Relaxed crystal structures

RbY3Te4 (P63/mmc), relaxed in r2SCAN+rVV10:
{"group": "P6_3/mmc", "cell": {"a": 4.411, "c": 30.968}, "sites": [["Rb", "2c", "1/3", "2/3", 0.25], ["Y", "2a", 0, 0, 0], ["Y", "4f", "1/3", "2/3", 0.6129], ["Te", "4e", 0, 0, 0.1682], ["Te", "4f", "1/3", "2/3", 0.0562]]}

RbY3Te4 (P63/mmc), relaxed in PBEsol:
{"group": "P6_3/mmc", "cell": {"a": 4.367, "c": 30.744}, "sites": [["Rb", "2c", "1/3", "2/3", 0.25], ["Y", "2a", 0, 0, 0], ["Y", "4f", "1/3", "2/3", 0.6123], ["Te", "4e", 0, 0, 0.1679], ["Te", "4f", "1/3", "2/3", 0.056]]}

CsLa3Te4 (P63/mmc), relaxed in r2SCAN+rVV10:
{"group": "P6_3/mmc", "cell": {"a": 4.638, "c": 32.6}, "sites": [["Cs", "2c", "1/3", "2/3", 0.25], ["La", "2a", 0, 0, 0], ["La", "4f", "1/3", "2/3", 0.6131], ["Te", "4e", 0, 0, 0.1679], ["Te", "4f", "1/3", "2/3", 0.0566]]}
